Relaxed structures from a DFT study of an O vacancy near the interface of Al2O3 on Al0.25Ga0.75N(0001)

They can include metastable forms and reference structures, such as a clean host or a free molecule. Learned potentials proposed many of the starting structures, and made any amorphous part.

A reaction's end (Al71Ga56H5N75O78, charge +1), relaxed in r2SCAN:
285
Lattice="11.4785 0 0 -0.4415 11.47 0 -0.3357 -0.4538 23.5157" pbc="T T T"
N 3.475 0.868 0.009
N 5.554 3.166 0.03
N 0.785 10.07 0.048
N 2.511 3.986 0.115
N 10.927 4.783 0.124
N 7.815 5.482 0.064
N 0.339 1.669 0.196
N 8.701 2.392 0.163
N 4.688 6.274 0.201
N 6.893 8.576 0.194
N 6.518 0.152 0.319
N 1.715 7.065 0.279
N 10.014 7.833 0.338
N 3.925 9.312 0.253
N 9.097 10.909 0.334
Al 5.156 1.445 0.726
Ga 2.165 2.165 0.72
Ga 7.325 3.708 0.695
Ga 10.457 2.992 0.757
Ga 4.301 4.449 0.77
Ga 1.203 5.239 0.808
Ga 9.545 5.987 0.817
Ga 6.514 6.749 0.787
Al 3.465 7.557 0.85
Ga 2.545 10.609 0.759
Ga 10.942 11.324 0.802
Al 8.265 0.708 0.886
Ga 0.334 8.337 0.852
Ga 8.641 9.083 0.908
Al 5.642 9.825 0.863
N 5.155 1.385 2.671
N 2.139 2.158 2.697
N 10.5 2.958 2.708
N 7.379 3.717 2.691
N 4.299 4.479 2.728
N 6.504 6.787 2.74
N 3.382 7.547 2.735
N 5.642 9.883 2.749
N 2.536 10.658 2.72
N 10.936 11.36 2.747
N 8.224 0.674 2.763
N 1.225 5.292 2.76
N 9.593 6.002 2.768
N 0.378 8.295 2.793
N 8.706 9.081 2.822
Al 6.486 0.175 3.339
Al 3.429 0.922 3.335
Ga 5.621 3.183 3.323
Ga 2.533 3.964 3.345
Ga 3.852 9.353 3.348
Ga 0.353 1.688 3.352
Ga 8.719 2.467 3.354
Ga 10.936 4.736 3.38
Ga 7.814 5.492 3.363
Ga 4.735 6.272 3.357
Al 1.668 7.033 3.375
Ga 10.053 7.797 3.381
Ga 6.933 8.569 3.407
Ga 0.794 10.104 3.394
Ga 9.15 10.883 3.39
N 6.512 0.173 5.24
N 3.399 0.89 5.256
N 0.308 1.717 5.314
N 8.777 2.471 5.315
N 5.637 3.208 5.284
N 2.538 3.969 5.301
N 10.922 4.698 5.341
N 7.803 5.537 5.318
N 4.787 6.306 5.317
N 1.659 7.026 5.275
N 10.028 7.831 5.334
N 3.83 9.378 5.3
N 0.82 10.118 5.342
N 9.165 10.833 5.344
N 6.98 8.554 5.359
Ga 8.277 0.675 5.918
Ga 5.17 1.424 5.902
Ga 2.094 2.186 5.943
Al 10.498 2.952 5.945
Ga 7.408 3.726 5.916
Ga 4.313 4.499 5.895
Ga 1.217 5.247 5.949
Ga 9.601 6.017 5.915
Al 6.523 6.8 5.911
Ga 3.422 7.573 5.917
Ga 0.342 8.318 5.931
Al 8.728 9.08 5.924
Ga 5.624 9.862 5.908
Al 2.545 10.625 5.921
Ga 11.384 -0.088 5.951
N 4.274 4.492 7.844
N 6.534 6.805 7.804
N 8.754 9.096 7.824
N 2.571 10.603 7.826
N -0.054 -0.052 7.912
N 8.284 0.704 7.88
N 5.167 1.446 7.859
N 2.065 2.228 7.932
N 10.499 2.902 7.862
N 7.44 3.696 7.874
N 1.255 5.222 7.93
N 9.623 6.005 7.86
N 3.434 7.618 7.876
N 0.353 8.308 7.883
N 5.583 9.874 7.858
Ga 5.635 3.236 8.444
Ga 4.76 6.297 8.416
Ga 6.961 8.622 8.429
Ga 6.507 0.185 8.496
Ga 3.405 0.917 8.498
Al 0.334 1.687 8.529
Al 8.749 2.444 8.459
Al 2.575 3.973 8.485
Ga 10.915 4.718 8.504
Ga 7.848 5.519 8.457
Ga 1.681 7.045 8.509
Ga 10.062 7.788 8.489
Al 3.861 9.374 8.467
Ga 0.807 10.09 8.519
Ga 9.197 10.888 8.483
N 8.778 2.462 10.349
N 4.778 6.283 10.347
N 5.621 3.276 10.396
N 2.661 3.989 10.41
N 7.829 5.538 10.411
N 10.071 7.758 10.438
N 6.94 8.71 10.37
N 3.866 9.413 10.371
N 9.223 10.896 10.431
N 6.47 0.197 10.464
N 3.392 0.886 10.481
N 0.316 1.688 10.488
N 10.889 4.698 10.486
N 1.705 7.023 10.496
N 0.852 10.042 10.486
Ga 7.429 3.723 10.924
Ga 1.238 5.204 10.93
Ga 6.527 6.87 10.922
Ga 5.152 1.511 11.012
Ga 2.107 2.22 11.02
Al 10.459 2.929 11.027
Al 4.397 4.568 10.995
Ga 3.504 7.601 10.973
Ga 8.761 9.116 10.956
Al 5.597 9.912 11.004
Ga 8.288 0.679 11.069
Ga 0.345 8.254 11.133
Al 2.553 10.591 11.086
Ga -0.051 -0.178 11.159
Ga 9.555 6.015 11.16
H 8.281 0.67 12.604
O 6.655 7.356 12.693
O 7.409 3.441 12.782
O 4.757 4.763 12.769
O 1.136 4.993 12.783
O 3.904 7.513 12.796
O 9.104 8.991 12.776
O 5.314 9.916 12.771
O 4.834 1.983 12.88
O 10.432 2.97 12.857
O 2.583 10.749 12.883
O 1.947 2.392 12.973
O 9.021 6.132 13.006
O 0.247 7.887 13.037
O -0.225 10.765 12.971
Al 8.193 7.709 13.527
Al 5.757 3.404 13.637
Al 0.583 3.46 13.573
Al 5.417 8.275 13.642
Al 8.81 2.896 13.804
Al 4.016 6.049 13.818
Al 4.145 10.857 13.816
Al 0.857 6.415 13.857
Al 10.599 9.228 13.895
Al 3.399 2.16 13.967
Al 1.155 11.133 14.172
H 3.231 8.807 14.521
O 8.749 1.306 14.621
O -0.352 5.548 14.741
O 2.449 6.243 14.68
O 6.963 8.61 14.743
Al 9.325 5.807 14.773
O 5.643 0.313 14.869
O 3.219 0.641 14.922
O 4.191 3.523 14.854
O 5.165 6.825 14.882
O 3.999 9.305 14.862
O 9.52 7.655 14.984
O 9.482 10.215 15.036
O 0.499 0.754 15.106
O 6.813 2.927 15.081
O 9.261 3.981 15.136
O 0.757 9.618 15.082
Al 10.204 0.441 15.256
O 0.685 3.289 15.319
Al 7.126 1.06 15.458
O 7.549 5.809 15.555
Al 8.074 9.529 15.859
Al 6.55 7.261 16.024
Al 10.925 4.42 16.108
Al 7.425 4.147 16.27
Al 4.571 0.733 16.387
O 7.361 11.016 16.446
Al 2.426 6.687 16.451
Al 0.557 1.889 16.574
Al 4.23 3.906 16.603
O 0.766 7.208 16.66
Al 0.721 8.967 16.73
O 10.304 1.294 16.778
Al 3.876 8.896 16.753
O 9.829 5.722 16.897
O 6.196 1.343 17.043
Al 9.671 7.503 16.951
O 7.969 8.126 16.972
O 3.8 2.257 17.12
O 5.848 4.419 17.238
O 3.07 5.154 17.242
O 5.381 7.974 17.234
O 10.504 9.039 17.298
O 3.976 10.635 17.301
O -0.204 3.415 17.538
O 8.498 3.718 17.663
Al 7.191 0.278 17.956
O 1.513 1.284 17.979
Al 9.595 2.37 17.982
O 1.507 9.703 18.238
Al 9.065 5.276 18.589
O 8.482 1.132 18.69
Al 3.247 2.201 18.814
O 9.703 7.156 18.892
Al 5.072 7.557 18.93
Al 10.199 9.247 19.036
Al 1.519 -0.153 19.053
Al 5.842 4.532 19.088
O 5.893 10.729 19.111
O 2.083 3.566 19.195
Al 2.865 5.215 19.21
O 3.717 8.718 19.172
Al 4.095 10.564 19.221
O -0.646 10.937 19.238
Al 0.259 3.388 19.344
O 4.595 5.901 19.256
O 1.603 6.528 19.296
O 8.628 10.075 19.282
O 3.38 0.482 19.444
O 10.559 2.075 19.487
O 4.764 3.152 19.525
O 10.62 4.857 19.497
Al 1.905 8.336 19.471
Al 9.839 0.41 19.613
O 7.497 5.125 19.561
Al -0.227 6.591 19.731
O 6.47 8.013 19.827
Al 7.063 9.614 19.771
O 0.095 8.44 19.941
O 1.157 11.064 20.993
O 6.692 1.982 21.22
O 0.523 3.542 21.216
O 3.006 5.032 21.151
O 3.969 10.49 21.177
O 9.281 0.536 21.326
O 2.04 8.529 21.302
O 3.369 2.175 21.41
Al 5.196 2.824 21.422
O 5.756 4.667 21.384
Al 3.163 0.344 21.548
O 8.907 3.763 21.47
Al 7.558 5.036 21.523
O 10.785 6.287 21.477
O 7.19 9.671 21.535
O 7.985 6.829 21.607
O 4.788 7.534 21.582
O 9.984 9.179 21.604
Al 0.465 9.482 21.613
Al 10.565 4.458 21.736
Al 8.304 2.035 21.789
Al 2.215 3.542 21.75
Al 6.59 7.977 21.773
Al 4.426 5.793 21.853
Al 3.638 8.891 21.909
Al 9.588 7.452 22.033
Al 8.719 10.387 22.033
H -0.009 1.196 22.69
H 6.217 -0.325 22.809
H 1.348 6.632 22.773

A reaction's end (Al71Ga56H5N75O78, charge +1), relaxed in r2SCAN:
285
Lattice="11.4785 0 0 -0.4415 11.47 0 -0.3357 -0.4538 23.5157" pbc="T T T"
N 3.474 0.862 0.007
N 5.552 3.162 0.031
N 0.781 10.066 0.046
N 2.508 3.979 0.125
N 10.928 4.78 0.121
N 7.816 5.479 0.067
N 0.339 1.666 0.197
N 8.702 2.39 0.167
N 4.689 6.278 0.19
N 6.888 8.574 0.189
N 3.928 9.305 0.238
N 6.517 0.151 0.32
N 1.714 7.062 0.277
N 10.012 7.832 0.337
N 9.097 10.907 0.336
Al 5.154 1.441 0.729
Ga 2.164 2.157 0.727
Ga 7.325 3.704 0.699
Ga 10.46 2.99 0.76
Ga 4.3 4.449 0.769
Ga 1.201 5.237 0.812
Ga 9.548 5.984 0.818
Ga 6.514 6.745 0.786
Al 3.463 7.554 0.846
Ga 2.545 10.603 0.756
Ga 10.942 11.322 0.806
Al 8.265 0.707 0.889
Ga 0.334 8.333 0.853
Ga 8.642 9.082 0.91
Al 5.64 9.826 0.861
N 5.157 1.383 2.67
N 2.142 2.155 2.699
N 10.504 2.957 2.709
N 7.381 3.716 2.69
N 4.302 4.48 2.724
N 6.506 6.786 2.736
N 3.385 7.546 2.73
N 5.643 9.881 2.745
N 2.54 10.654 2.714
N 10.939 11.358 2.747
N 8.227 0.672 2.764
N 1.227 5.291 2.76
N 9.597 6 2.767
N 0.381 8.293 2.791
N 8.707 9.079 2.82
Al 6.489 0.173 3.34
Al 3.432 0.919 3.336
Ga 5.623 3.183 3.324
Ga 2.536 3.963 3.345
Ga 3.855 9.35 3.349
Ga 0.356 1.685 3.355
Ga 8.722 2.465 3.355
Ga 10.939 4.734 3.384
Ga 7.817 5.491 3.362
Ga 4.738 6.272 3.357
Al 1.671 7.032 3.376
Ga 10.056 7.795 3.383
Ga 6.935 8.568 3.408
Ga 0.797 10.102 3.395
Ga 9.153 10.881 3.392
N 6.517 0.171 5.239
N 3.404 0.888 5.254
N 0.313 1.715 5.314
N 8.782 2.471 5.313
N 5.642 3.208 5.281
N 2.543 3.969 5.299
N 10.927 4.698 5.342
N 7.808 5.538 5.314
N 4.792 6.306 5.314
N 1.665 7.026 5.274
N 10.035 7.831 5.333
N 3.836 9.376 5.299
N 0.826 10.117 5.341
N 9.172 10.832 5.343
N 6.986 8.554 5.357
Ga 8.284 0.674 5.918
Ga 5.176 1.424 5.901
Ga 2.1 2.185 5.945
Al 10.504 2.951 5.946
Ga 7.414 3.727 5.916
Ga 4.319 4.5 5.895
Ga 9.606 6.018 5.917
Al 6.528 6.799 5.91
Ga 3.427 7.572 5.92
Ga 0.35 8.317 5.935
Al 8.735 9.079 5.925
Ga 5.63 9.861 5.911
Al 2.552 10.623 5.923
Ga 11.391 -0.09 5.954
Ga 1.223 5.248 5.951
N 4.28 4.494 7.841
N 6.542 6.803 7.798
N 8.764 9.096 7.822
N 2.581 10.602 7.824
N -0.043 -0.053 7.914
N 8.295 0.705 7.876
N 5.175 1.448 7.853
N 2.074 2.228 7.93
N 10.507 2.902 7.86
N 7.45 3.699 7.871
N 1.263 5.223 7.93
N 9.63 6.008 7.861
N 3.441 7.618 7.876
N 0.365 8.31 7.886
N 5.593 9.871 7.86
Ga 5.643 3.238 8.442
Ga 4.769 6.298 8.419
Ga 6.972 8.616 8.429
Ga 6.516 0.188 8.491
Ga 3.415 0.916 8.499
Al 0.344 1.688 8.529
Al 8.756 2.445 8.457
Al 2.584 3.974 8.486
Ga 10.922 4.718 8.502
Ga 7.852 5.523 8.462
Ga 1.691 7.045 8.516
Ga 10.072 7.79 8.491
Al 3.868 9.374 8.473
Ga 0.823 10.091 8.528
Ga 9.207 10.888 8.483
N 8.786 2.463 10.345
N 4.787 6.282 10.343
N 5.633 3.282 10.387
N 2.669 3.992 10.411
N 7.835 5.544 10.415
N 10.086 7.762 10.438
N 6.96 8.7 10.365
N 3.877 9.413 10.375
N 9.238 10.897 10.431
N 6.483 0.202 10.452
N 3.405 0.887 10.476
N 0.328 1.69 10.484
N 10.893 4.697 10.48
N 1.714 7.022 10.503
N 0.876 10.047 10.496
Ga 7.438 3.726 10.921
Ga 1.242 5.201 10.93
Ga 6.526 6.871 10.95
Ga 5.163 1.516 11.011
Ga 2.121 2.219 11.016
Al 10.466 2.928 11.022
Al 4.407 4.569 10.997
Ga 3.518 7.6 10.985
Ga 8.774 9.117 10.955
Al 5.62 9.908 10.982
Ga 8.296 0.68 11.065
Ga 0.36 8.26 11.137
Al 2.578 10.6 11.113
Ga -0.034 -0.174 11.158
Ga 9.565 6.019 11.151
H 8.292 0.671 12.599
O 6.63 7.351 12.721
O 5.384 9.91 12.73
O 4.826 2.045 12.842
O 7.42 3.455 12.78
O 4.765 4.779 12.768
O 1.101 4.978 12.782
O 3.916 7.495 12.794
O 9.112 8.995 12.778
O 10.438 2.957 12.852
O 2.634 10.798 12.916
O 1.957 2.381 12.963
O 9.041 6.147 13.002
O 0.247 7.899 13.042
O -0.195 10.767 12.968
Al 8.185 7.715 13.514
Al 0.594 3.424 13.566
Al 5.757 3.426 13.628
Al 5.363 8.305 13.702
Al 8.818 2.908 13.802
Al 4.022 6.055 13.819
Al 0.863 6.416 13.833
Al 4.221 10.742 13.817
Al 10.611 9.256 13.884
Al 3.415 2.144 13.958
Al 1.176 11.165 14.194
O 8.724 1.317 14.616
O 2.441 6.218 14.672
O 6.987 8.571 14.748
O 5.568 0.435 14.802
O -0.328 5.616 14.798
Al 9.349 5.815 14.759
O 4.196 3.52 14.856
O 5.174 6.761 14.934
O 4.272 9.325 14.873
O 3.119 0.712 15.001
O 9.494 7.656 15.017
O 9.473 10.224 15.03
O 0.457 0.785 15.069
O 6.82 2.954 15.076
O 9.312 3.985 15.125
O 0.732 9.66 15.118
Al 10.18 0.454 15.24
O 0.691 3.309 15.318
Al 7.085 1.078 15.425
O 7.591 5.772 15.551
Al 8.069 9.526 15.845
Al 6.625 7.205 15.983
Al 10.927 4.428 16.108
Al 7.41 4.136 16.287
Al 4.514 0.786 16.35
Al 2.409 6.695 16.408
O 7.307 11.006 16.403
Al 3.701 9.067 16.489
Al 0.548 1.89 16.555
Al 4.221 3.923 16.595
O 0.807 7.266 16.738
O 10.291 1.288 16.772
Al 0.643 9.008 16.75
O 9.835 5.726 16.939
O 6.164 1.35 17.017
H 4.608 7.121 16.956
Al 9.616 7.499 16.973
O 7.917 8.137 16.992
O 3.784 2.296 17.145
O 3.09 5.207 17.246
O 5.838 4.419 17.253
O 5.394 7.593 17.333
O 10.442 9.039 17.32
O 3.916 10.673 17.274
O -0.216 3.412 17.535
O 8.486 3.713 17.667
Al 7.161 0.279 17.917
O 1.484 1.28 17.973
Al 9.58 2.36 17.969
O 1.496 9.709 18.233
Al 9.058 5.263 18.605
O 8.458 1.117 18.666
Al 3.258 2.21 18.836
O 9.675 7.16 18.924
Al 1.496 -0.143 19.053
Al 5.84 4.508 19.1
Al 5.028 7.53 19.141
Al 10.164 9.236 19.069
O 5.857 10.718 19.067
O 2.076 3.568 19.185
Al 2.836 5.212 19.234
O 3.698 8.708 19.195
Al 4.058 10.556 19.188
O -0.664 10.927 19.246
Al 0.249 3.371 19.335
O 4.569 5.857 19.327
O 1.592 6.525 19.318
O 8.605 10.088 19.295
O 3.36 0.482 19.441
O 10.532 2.072 19.48
O 4.775 3.128 19.547
O 10.614 4.849 19.511
Al 1.881 8.336 19.47
Al 9.818 0.407 19.603
O 7.487 5.116 19.573
Al -0.24 6.587 19.736
O 6.503 8.041 19.832
Al 7.038 9.66 19.79
O 0.084 8.438 19.94
O 1.146 11.063 20.994
O 6.692 1.964 21.231
O 0.516 3.516 21.213
O 2.978 5.02 21.173
O 3.961 10.489 21.164
O 9.276 0.538 21.324
O 2.026 8.528 21.303
O 3.358 2.169 21.409
Al 5.198 2.809 21.439
O 5.755 4.651 21.401
Al 3.155 0.339 21.545
O 8.902 3.759 21.474
Al 7.554 5.03 21.537
O 10.784 6.282 21.482
O 4.783 7.526 21.514
O 7.98 6.827 21.611
O 9.969 9.175 21.593
Al 0.458 9.484 21.616
O 7.168 9.699 21.551
Al 10.564 4.45 21.73
Al 8.304 2.032 21.796
Al 2.201 3.527 21.767
Al 4.418 5.774 21.844
Al 6.603 7.989 21.782
Al 3.627 8.894 21.897
Al 9.586 7.446 22.033
Al 8.715 10.393 22.036
H -0.008 1.194 22.691
H 6.219 -0.322 22.811
H 1.344 6.627 22.772

A reaction's end (Al71Ga56H5N75O78, charge +1), relaxed in r2SCAN:
285
Lattice="11.4785 0 0 -0.4415 11.47 0 -0.3357 -0.4538 23.5157" pbc="T T T"
N 3.473 0.87 0.007
N 5.553 3.169 0.026
N 0.783 10.071 0.046
N 2.512 3.986 0.12
N 10.93 4.784 0.123
N 7.817 5.483 0.064
N 0.338 1.671 0.195
N 8.701 2.394 0.162
N 4.689 6.275 0.211
N 6.893 8.578 0.195
N 6.517 0.154 0.318
N 1.716 7.067 0.28
N 10.014 7.836 0.334
N 3.924 9.314 0.252
N 9.098 10.91 0.329
Al 5.156 1.446 0.725
Ga 2.163 2.165 0.724
Ga 7.327 3.709 0.696
Ga 10.458 2.994 0.759
Ga 4.3 4.449 0.776
Ga 1.203 5.242 0.812
Ga 9.548 5.989 0.817
Ga 6.517 6.751 0.792
Ga 2.544 10.61 0.76
Ga 10.941 11.326 0.802
Al 8.266 0.709 0.884
Al 3.464 7.561 0.854
Ga 0.334 8.338 0.853
Ga 8.642 9.085 0.908
Al 5.642 9.827 0.864
N 5.156 1.386 2.668
N 2.14 2.159 2.698
N 10.502 2.96 2.708
N 7.38 3.718 2.688
N 4.301 4.48 2.73
N 6.506 6.788 2.741
N 3.383 7.549 2.737
N 5.643 9.884 2.748
N 2.537 10.659 2.718
N 10.937 11.361 2.745
N 8.226 0.675 2.76
N 1.226 5.294 2.761
N 9.595 6.003 2.766
N 0.379 8.296 2.792
N 8.708 9.083 2.82
Al 6.488 0.176 3.339
Al 3.43 0.923 3.336
Ga 5.623 3.184 3.325
Ga 2.534 3.965 3.347
Ga 3.854 9.355 3.35
Ga 0.354 1.688 3.354
Ga 8.721 2.467 3.354
Ga 10.937 4.737 3.382
Ga 7.816 5.493 3.363
Ga 4.737 6.273 3.359
Al 1.669 7.035 3.378
Ga 10.054 7.798 3.383
Ga 6.935 8.572 3.408
Ga 0.795 10.105 3.396
Ga 9.151 10.884 3.391
N 6.514 0.173 5.239
N 3.401 0.89 5.254
N 0.31 1.716 5.313
N 8.779 2.472 5.312
N 5.64 3.209 5.282
N 2.539 3.97 5.301
N 10.924 4.699 5.342
N 7.805 5.538 5.315
N 4.789 6.307 5.315
N 1.66 7.027 5.276
N 10.031 7.832 5.334
N 3.833 9.378 5.3
N 0.822 10.119 5.341
N 9.169 10.834 5.343
N 6.983 8.555 5.358
Ga 8.281 0.675 5.917
Ga 5.173 1.424 5.9
Ga 2.096 2.186 5.945
Al 10.501 2.952 5.945
Ga 7.412 3.728 5.916
Ga 4.315 4.5 5.895
Ga 9.602 6.019 5.917
Al 6.525 6.8 5.91
Ga 3.424 7.574 5.919
Ga 0.345 8.319 5.935
Al 8.731 9.081 5.925
Ga 5.627 9.862 5.91
Al 2.548 10.625 5.922
Ga 11.387 -0.088 5.954
Ga 1.219 5.248 5.951
N 4.275 4.492 7.84
N 6.537 6.804 7.799
N 8.759 9.097 7.823
N 2.575 10.602 7.823
N -0.049 -0.053 7.914
N 8.29 0.704 7.876
N 5.17 1.446 7.853
N 2.069 2.227 7.931
N 10.503 2.902 7.86
N 7.445 3.699 7.872
N 1.257 5.221 7.931
N 9.624 6.008 7.86
N 3.436 7.618 7.875
N 0.358 8.31 7.887
N 5.588 9.871 7.859
Ga 5.638 3.236 8.44
Ga 4.764 6.296 8.417
Ga 6.967 8.617 8.43
Ga 6.512 0.186 8.49
Ga 3.41 0.914 8.499
Al 0.338 1.687 8.53
Al 8.752 2.444 8.456
Al 2.578 3.972 8.484
Ga 10.914 4.718 8.501
Ga 7.848 5.523 8.462
Ga 1.685 7.045 8.513
Ga 10.065 7.791 8.491
Al 3.862 9.373 8.47
Ga 0.816 10.092 8.528
Ga 9.201 10.888 8.486
N 8.78 2.461 10.344
N 4.78 6.279 10.342
N 5.626 3.277 10.386
N 2.662 3.988 10.409
N 7.828 5.544 10.416
N 10.076 7.762 10.439
N 6.95 8.7 10.367
N 3.869 9.411 10.372
N 9.23 10.896 10.434
N 6.478 0.198 10.452
N 3.4 0.883 10.477
N 0.321 1.688 10.488
N 10.883 4.697 10.48
N 1.705 7.019 10.5
N 0.868 10.047 10.496
Ga 7.431 3.724 10.916
Ga 1.234 5.197 10.921
Ga 6.518 6.871 10.947
Ga 5.16 1.511 11.01
Ga 2.116 2.215 11.014
Al 10.458 2.926 11.022
Al 4.401 4.564 10.992
Ga 3.509 7.598 10.978
Ga 8.764 9.116 10.96
Al 5.61 9.908 10.985
Ga 8.29 0.678 11.067
Ga 0.351 8.26 11.131
Al 2.57 10.595 11.111
Ga -0.043 -0.178 11.165
Ga 9.555 6.021 11.156
H 8.285 0.675 12.602
O 6.616 7.351 12.719
O 5.362 9.913 12.733
O 4.832 2.027 12.845
O 7.414 3.452 12.774
O 4.758 4.766 12.765
O 1.093 4.967 12.775
O 3.902 7.491 12.788
O 9.095 8.992 12.783
O 10.43 2.954 12.854
O 2.619 10.784 12.914
O 1.96 2.373 12.965
O 9.03 6.149 13.01
O 0.238 7.891 13.031
O -0.21 10.759 12.974
Al 8.164 7.716 13.524
Al 0.592 3.412 13.558
Al 5.757 3.416 13.626
Al 5.353 8.302 13.695
Al 8.805 2.909 13.804
Al 4.029 6.052 13.806
Al 0.847 6.409 13.81
Al 4.2 10.745 13.833
Al 10.595 9.238 13.899
Al 3.418 2.127 13.957
Al 1.173 11.138 14.192
O 8.733 1.318 14.623
O 2.436 6.202 14.654
O 5.586 0.419 14.817
O -0.324 5.617 14.803
Al 9.345 5.834 14.769
O 6.978 8.575 14.754
O 4.204 3.499 14.857
O 5.15 6.764 14.931
O 4.26 9.311 14.872
O 3.146 0.686 14.994
O 9.516 7.672 15.009
O 9.466 10.226 15.041
O 0.476 0.771 15.08
O 6.831 2.959 15.071
O 9.294 4 15.124
O 0.722 9.635 15.107
Al 10.192 0.452 15.239
O 0.679 3.303 15.309
Al 7.099 1.078 15.435
O 7.578 5.807 15.568
Al 8.066 9.52 15.856
Al 6.559 7.234 16.018
Al 10.907 4.413 16.101
Al 7.428 4.154 16.277
Al 4.538 0.789 16.358
Al 2.34 6.502 16.387
O 7.295 10.996 16.42
Al 0.556 1.888 16.559
Al 4.258 3.899 16.596
Al 4.189 9.09 16.572
O 0.846 7.272 16.73
Al 0.654 9.015 16.747
O 10.299 1.295 16.768
H 3.014 7.982 16.762
O 9.845 5.731 16.931
O 6.189 1.371 17.021
Al 9.623 7.502 16.973
O 7.945 8.129 16.995
O 3.798 2.283 17.15
O 5.856 4.43 17.248
O 3.081 5.142 17.238
O 5.398 7.971 17.244
O 10.463 9.031 17.323
O 3.995 10.692 17.301
O -0.201 3.415 17.534
O 8.505 3.72 17.661
Al 7.165 0.287 17.934
O 1.498 1.283 17.974
Al 9.589 2.363 17.973
O 1.512 9.706 18.216
Al 9.07 5.27 18.603
O 8.473 1.119 18.668
Al 3.257 2.214 18.839
O 9.691 7.159 18.924
Al 5.055 7.574 18.94
Al 1.51 -0.151 19.044
Al 5.844 4.543 19.098
Al 10.177 9.233 19.069
O 5.879 10.735 19.104
O 2.083 3.574 19.199
O 4.587 5.91 19.245
O 3.702 8.721 19.187
Al 4.081 10.564 19.228
O -0.654 10.927 19.238
Al 0.257 3.379 19.338
Al 2.868 5.214 19.252
O 1.614 6.528 19.302
O 8.615 10.079 19.294
O 3.372 0.485 19.444
O 10.546 2.074 19.481
O 4.765 3.167 19.539
O 10.628 4.855 19.505
Al 1.9 8.345 19.472
Al 9.829 0.405 19.604
O 7.5 5.124 19.567
Al -0.223 6.59 19.736
O 6.458 8.024 19.831
Al 7.047 9.628 19.776
O 0.101 8.438 19.937
O 1.154 11.062 20.988
O 6.694 1.992 21.218
O 0.523 3.531 21.216
O 3.008 5.031 21.165
O 3.965 10.493 21.178
O 9.276 0.539 21.32
O 2.035 8.53 21.307
O 3.365 2.176 21.403
Al 5.199 2.83 21.433
O 5.756 4.678 21.386
Al 3.156 0.345 21.549
O 8.909 3.767 21.47
Al 7.559 5.039 21.53
O 10.791 6.287 21.481
O 7.179 9.679 21.54
O 7.983 6.833 21.606
O 4.784 7.532 21.585
O 9.979 9.178 21.588
Al 0.466 9.485 21.616
Al 10.569 4.457 21.735
Al 8.307 2.039 21.789
Al 2.212 3.538 21.76
Al 6.587 7.981 21.775
Al 4.428 5.796 21.871
Al 3.635 8.892 21.908
Al 9.587 7.451 22.03
Al 8.715 10.389 22.028
H -0.009 1.198 22.689
H 6.216 -0.325 22.808
H 1.349 6.635 22.775
